Relaxed structures: C2/m TaTe2(20-1) on Cmc21 Zn2PN3(100)

3 cells of TaTe2(20-1) on 4 of Zn2PN3(100), with [132] along [010]; the film is strained by +2.9% and −2.4% in the plane and −0.4% along its normal. The learned potential PET-MAD placed the film on the substrate, for up to three pairs of terminations. DFT then relaxed up to 6 Å on each side of the interface, with the rest of the substrate held and the rest of the film rigid, and the same atoms of each slab alone.

The interface (96 N, 32 P, 18 Ta, 36 Te and 64 Zn atoms), relaxed in r2SCAN+rVV10:
246
Lattice="0 10.8756 0 -9.8398 -5.4378 0 0 0 43.2" pbc="T T F"
N -7.852 -3.794 6.557
Zn -9.748 -3.486 6.643
Zn -7.286 -1.951 6.646
N -5.393 -1.643 6.558
N -7.852 1.644 6.557
N -2.932 1.644 6.557
Zn -9.748 1.952 6.643
Zn -4.828 1.952 6.643
Zn -7.286 3.486 6.646
Zn -2.366 3.486 6.646
N -5.393 3.795 6.558
N -0.473 3.795 6.558
N -2.932 7.082 6.557
Zn -4.828 7.389 6.643
Zn -2.366 8.924 6.646
N -0.473 9.233 6.558
P -4.986 -0.88 7.908
N -8.19 -0.649 7.928
N -3.27 -0.649 7.928
N -5.73 0.652 7.926
N -0.81 0.652 7.926
P -7.446 0.882 7.907
P -2.526 0.882 7.907
P -4.986 4.558 7.908
P -0.066 4.558 7.908
N -8.19 4.788 7.928
N -3.27 4.788 7.928
N -5.73 6.09 7.926
N -0.81 6.09 7.926
P -7.446 6.32 7.907
P -2.526 6.32 7.907
P -0.066 9.996 7.908
N -7.843 -3.79 9.286
N -5.383 -1.648 9.285
N -7.843 1.648 9.286
N -2.923 1.648 9.286
N -5.383 3.79 9.285
N -0.463 3.79 9.285
N -2.923 7.086 9.286
N -0.463 9.228 9.285
Zn -9.835 -3.583 9.509
Zn -7.375 -1.854 9.508
Zn -9.835 1.855 9.509
Zn -4.915 1.855 9.509
Zn -7.375 3.583 9.508
Zn -2.455 3.583 9.508
Zn -4.915 7.293 9.509
Zn -2.455 9.021 9.508
Zn -4.925 -0.867 11.058
Zn -7.383 0.866 11.058
Zn -2.463 0.866 11.058
Zn -4.925 4.571 11.058
Zn -0.005 4.571 11.058
Zn -7.383 6.304 11.058
Zn -2.463 6.304 11.058
Zn -0.005 10.009 11.058
N -7.85 -1.066 11.262
N -2.93 -1.066 11.262
N -5.39 1.066 11.262
N -0.47 1.066 11.262
N -7.85 4.371 11.262
N -2.93 4.371 11.262
N -5.39 6.504 11.262
N -0.47 6.504 11.262
N -8.201 -3.363 12.606
N -5.741 -2.075 12.606
P -7.442 -1.851 12.606
P -4.982 1.851 12.606
P -0.062 1.851 12.606
N -8.201 2.075 12.606
N -3.281 2.075 12.606
N -5.741 3.363 12.606
N -0.821 3.363 12.606
P -7.442 3.587 12.606
P -2.522 3.587 12.606
P -4.982 7.289 12.606
P -0.062 7.289 12.606
N -3.281 7.513 12.606
N -0.821 8.8 12.606
P -2.522 9.025 12.606
N -7.85 -1.066 13.95
N -2.93 -1.066 13.95
N -5.39 1.066 13.95
N -0.47 1.066 13.95
N -7.85 4.371 13.95
N -2.93 4.371 13.95
N -5.39 6.504 13.95
N -0.47 6.504 13.95
Zn -4.92 -0.866 14.14
Zn -7.38 0.866 14.14
Zn -2.46 0.865 14.14
Zn -4.92 4.572 14.14
Zn -0.001 4.572 14.14
Zn -7.38 6.303 14.14
Zn -2.46 6.303 14.14
Zn -0.001 10.01 14.14
Zn -7.38 -1.853 15.727
Zn -4.92 1.853 15.727
Zn -0.001 1.853 15.727
Zn -7.38 3.584 15.727
Zn -2.46 3.584 15.727
Zn -4.92 7.291 15.727
Zn -0.001 7.291 15.727
Zn -2.46 9.022 15.727
N -7.85 -3.785 15.917
N -5.39 -1.653 15.917
N -7.85 1.652 15.917
N -2.93 1.653 15.917
N -5.39 3.785 15.917
N -0.47 3.785 15.917
N -2.93 7.09 15.917
N -0.47 9.223 15.917
P -4.982 -0.868 17.261
N -8.201 -0.644 17.261
N -3.281 -0.644 17.261
N -5.741 0.644 17.261
N -0.821 0.644 17.261
P -7.442 0.868 17.261
P -2.522 0.868 17.261
P -4.982 4.57 17.261
P -0.062 4.57 17.261
N -8.201 4.794 17.261
N -3.281 4.794 17.261
N -5.741 6.082 17.261
N -0.821 6.082 17.261
P -7.442 6.306 17.261
P -2.522 6.306 17.261
P -0.062 10.008 17.261
N -7.854 -3.784 18.608
N -5.396 -1.657 18.605
N -7.851 1.655 18.606
N -2.931 1.654 18.608
N -5.393 3.783 18.606
N -0.474 3.781 18.606
N -2.935 7.09 18.607
N -0.472 9.222 18.607
Zn -7.385 -1.856 18.804
Zn -4.921 1.856 18.794
Zn -0.003 1.853 18.804
Zn -7.383 3.584 18.803
Zn -2.463 3.583 18.802
Zn -4.924 7.29 18.803
Zn -0.001 7.294 18.793
Zn -2.46 9.018 18.793
Zn -4.93 -0.86 20.363
Zn -7.385 0.86 20.369
Zn -2.46 0.862 20.371
Zn -4.926 4.574 20.366
Zn -0.008 4.57 20.368
Zn -7.394 6.303 20.378
Zn -2.466 6.294 20.371
Zn 0 10.018 20.371
N -7.859 -1.082 20.58
N -2.939 -1.077 20.559
N -5.39 1.08 20.561
N -0.47 1.079 20.58
N -7.849 4.364 20.574
N -2.933 4.357 20.579
N -5.403 6.512 20.575
N -0.472 6.51 20.556
N -5.763 -2.072 21.945
P -4.995 1.837 21.946
N -8.211 2.067 21.929
N -3.284 2.068 21.949
N -5.745 3.366 21.944
P -0.088 7.288 21.929
N -3.295 7.499 21.918
N -0.826 8.815 21.908
P -2.538 9.021 21.928
N -8.211 -3.375 21.966
P -7.476 -1.843 21.965
P -0.082 1.829 21.971
N -0.833 3.359 21.952
P -7.46 3.595 21.953
P -2.539 3.598 21.963
P -5.007 7.28 21.951
N -2.945 -1.095 23.276
N -7.9 -1.046 23.294
Zn -9.81 -0.776 23.263
Zn -4.855 -0.811 23.253
Zn -7.326 0.816 23.295
Zn -2.405 0.783 23.299
N -5.398 1.041 23.271
N -0.49 1.041 23.303
N -7.861 4.36 23.299
N -2.942 4.391 23.3
Zn -9.793 4.6 23.344
Zn -4.854 4.655 23.253
Zn -7.317 6.219 23.322
Zn -2.428 6.277 23.339
N -5.405 6.513 23.303
N -0.507 6.527 23.272
Te -3.38 7.48 25.933
Te -3.396 0.275 26.104
Te -6.755 2.033 26.079
Te -0.23 9.274 26.09
Te -6.567 -1.518 26.168
Te -0.128 5.758 26.303
Te -0.165 2.049 26.647
Te -3.418 3.831 26.636
Te -6.745 5.68 26.578
Ta -4.243 -1.708 28.019
Ta -4.766 1.677 27.992
Ta -8.076 3.508 27.969
Ta -7.612 -2.988 28.132
Ta -1.505 -0.121 28.07
Ta -7.745 0.207 28.072
Ta -4.317 6.086 28.06
Ta -1.573 7.641 28.052
Ta -1.093 4.229 28.228
Te -5.666 3.915 29.461
Te -8.927 5.707 29.528
Te -2.416 2.061 29.588
Te -5.648 0.12 29.929
Te -9.045 1.985 29.889
Te -8.893 -1.513 30.049
Te -5.596 7.549 29.999
Te -2.404 5.762 30.058
Te -2.408 9.278 30.121
Te -0.37 1.909 32.888
Te -3.65 3.721 32.888
Te -6.93 5.534 32.888
Te -3.579 0.24 32.957
Te -6.859 2.053 32.957
Te -0.299 9.303 32.957
Te -6.93 -1.67 33.417
Te -0.37 5.58 33.417
Te -3.65 7.393 33.417
Ta -8.244 -3.869 34.788
Ta -1.685 3.381 34.788
Ta -4.964 5.194 34.788
Ta -4.553 -1.277 34.93
Ta -1.472 0.15 34.859
Ta -7.833 0.536 34.93
Ta -4.751 1.963 34.859
Ta -8.031 3.776 34.859
Ta -1.273 7.786 34.93
Te -9.148 -1.663 36.333
Te -2.588 5.587 36.333
Te -5.868 7.4 36.333
Te -5.873 0.189 36.831
Te -2.648 1.882 36.774
Te -9.153 2.001 36.831
Te -5.928 3.695 36.774
Te -9.208 5.508 36.774
Te -2.593 9.252 36.831

The strained slab of C2/m TaTe2(20-1) alone (18 Ta and 36 Te atoms), relaxed in r2SCAN+rVV10:
54
Lattice="0 10.8756 0 -9.8398 -5.4378 0 0 0 24" pbc="T T F"
Te -6.635 -1.537 6.626
Te -3.46 0.236 6.618
Te -6.693 2.019 6.614
Te -3.472 7.581 6.613
Te -0.241 9.302 6.648
Te -0.101 5.816 6.822
Te -0.178 2.075 7.173
Te -3.435 3.873 7.166
Te -6.728 5.681 7.153
Ta -8.045 3.489 8.492
Ta -4.539 -1.551 8.62
Ta -1.541 -0.084 8.582
Ta -7.582 0.145 8.609
Ta -4.744 1.687 8.567
Ta -1.56 7.646 8.618
Ta -7.582 -2.986 8.681
Ta -1.072 4.287 8.738
Ta -4.357 6.106 8.683
Te -5.672 3.915 10.046
Te -8.939 5.714 10.041
Te -2.39 2.115 10.094
Te -9.027 1.972 10.395
Te -8.883 -1.491 10.578
Te -5.66 0.2 10.585
Te -2.401 5.78 10.604
Te -5.643 7.567 10.608
Te -2.469 9.31 10.605
Te -0.392 1.908 13.425
Te -3.672 3.721 13.425
Te -6.952 5.533 13.425
Te -3.601 0.239 13.495
Te -6.881 2.052 13.495
Te -0.321 9.302 13.495
Te -6.953 -1.671 13.954
Te -0.393 5.58 13.954
Te -3.673 7.392 13.954
Ta -8.267 -3.87 15.326
Ta -1.707 3.381 15.326
Ta -4.987 5.193 15.326
Ta -1.494 0.15 15.396
Ta -4.774 1.962 15.396
Ta -8.054 3.775 15.396
Ta -4.575 -1.277 15.467
Ta -7.855 0.535 15.467
Ta -1.296 7.786 15.467
Te -9.17 -1.664 16.87
Te -2.611 5.587 16.87
Te -5.89 7.399 16.87
Te -2.671 1.882 17.311
Te -5.951 3.694 17.311
Te -9.231 5.507 17.311
Te -5.896 0.188 17.368
Te -9.175 2.001 17.368
Te -2.616 9.251 17.368
